Relaxed surfaces of MnB (Cmcm)

Miller indices refer to the conventional cell with roughly a = 3.0 Å, b = 7.6 Å, c = 2.9 Å. A slab's termination, or an adsorbate's site, needn't be the most stable one. Unless it was free, the lattice is the bulk crystal's, which may come from another functional.

A (111) slab (12 B and 12 Mn atoms, net moment 26.8 μB), relaxed in r2SCAN:
24
Lattice="4.0918 0 0 1.0791 4.0426 0 0 0 25.0999" pbc="T T F"
B 4.05 0.514 7.201
Mn 1.011 2.432 7.229
B 3.072 1.871 7.741
Mn 1.984 0.004 7.768
B 4.017 2.671 9.139
Mn 4.029 0.519 9.321
Mn 1.987 2.128 9.734
B 3.061 4.008 9.889
B 2.956 0.78 11.176
Mn 4.037 2.656 11.329
Mn 0.911 0.236 11.755
B 1.984 2.115 11.907
B 2.962 2.926 13.193
Mn 2.956 0.762 13.345
Mn 0.909 2.385 13.771
B 0.911 0.218 13.924
B 1.885 1.033 15.21
Mn 2.959 2.913 15.366
Mn 3.93 0.479 15.779
B 0.929 2.37 15.961
Mn 1.883 0.994 17.332
B 1.874 3.17 17.359
B 3.909 0.484 17.899
Mn 3.935 2.609 17.871

A (010) slab (6 B and 6 Mn atoms, net moment 16 μB), relaxed in r2SCAN:
12
Lattice="2.9454 0 0 0 2.9717 0 0 0 24.1031" pbc="T T F"
Mn 0.736 0 7.038
B 2.209 1.486 7.711
B 0.736 1.486 8.727
Mn 2.209 0 9.325
Mn 0.736 1.486 10.945
B 2.209 0 11.532
B 0.736 0 12.571
Mn 2.209 1.486 13.158
Mn 0.736 0 14.779
B 2.209 1.486 15.376
B 0.736 1.486 16.392
Mn 2.209 0 17.065

A (101) slab (20 B and 20 Mn atoms, net moment 45.7 μB), relaxed in r2SCAN:
40
Lattice="4.1841 0 0 0 7.625 0 0 0 23.6939" pbc="T T F"
Mn 2.642 1.091 7.117
Mn 0.549 2.721 7.117
B 0.523 0.532 7.194
B 2.615 3.281 7.194
B 3.676 4.379 8.073
B 1.584 7.059 8.073
Mn 1.597 4.891 8.209
Mn 3.689 6.547 8.209
B 2.596 0.509 9.225
B 0.504 3.304 9.225
Mn 0.511 1.095 9.259
Mn 2.603 2.718 9.259
B 1.554 4.333 10.279
Mn 3.653 4.915 10.263
Mn 1.561 6.523 10.263
B 3.646 7.105 10.279
B 0.5 0.524 11.328
Mn 2.591 1.095 11.331
Mn 0.499 2.718 11.331
B 2.592 3.289 11.328
B 3.628 4.336 12.366
Mn 1.538 4.907 12.363
Mn 3.63 6.53 12.363
B 1.536 7.101 12.366
B 2.574 0.52 13.415
Mn 0.475 1.102 13.431
Mn 2.567 2.71 13.431
B 0.482 3.292 13.415
Mn 3.617 4.907 14.435
Mn 1.525 6.53 14.435
B 1.532 4.321 14.469
B 3.624 7.116 14.469
Mn 2.531 1.078 15.485
Mn 0.439 2.734 15.485
B 0.452 0.566 15.621
B 2.544 3.246 15.621
B 3.605 4.344 16.5
B 1.513 7.093 16.5
Mn 1.487 4.904 16.577
Mn 3.579 6.534 16.577

A (130) slab (12 B and 12 Mn atoms, net moment 29.9 μB), relaxed in r2SCAN:
24
Lattice="2.9454 0 0 0 5.8656 0 0 0 24.7305" pbc="T T F"
B 0.736 3.787 7.242
Mn 0.736 1.605 7.323
Mn 2.209 5.242 7.629
B 2.209 3.108 7.786
B 0.736 0.13 9.062
Mn 0.736 3.824 9.38
Mn 2.209 1.638 9.554
B 2.209 5.31 9.857
B 0.736 2.377 10.997
Mn 0.736 0.198 11.268
Mn 2.209 3.883 11.537
B 2.209 1.7 11.782
B 0.736 4.636 12.949
Mn 0.736 2.453 13.194
Mn 2.209 0.272 13.463
B 2.209 3.959 13.733
B 0.736 1.026 14.873
Mn 0.736 4.698 15.177
Mn 2.209 2.512 15.351
B 2.209 0.341 15.668
B 0.736 3.228 16.944
Mn 0.736 1.094 17.101
Mn 2.209 4.731 17.408
B 2.209 2.549 17.489
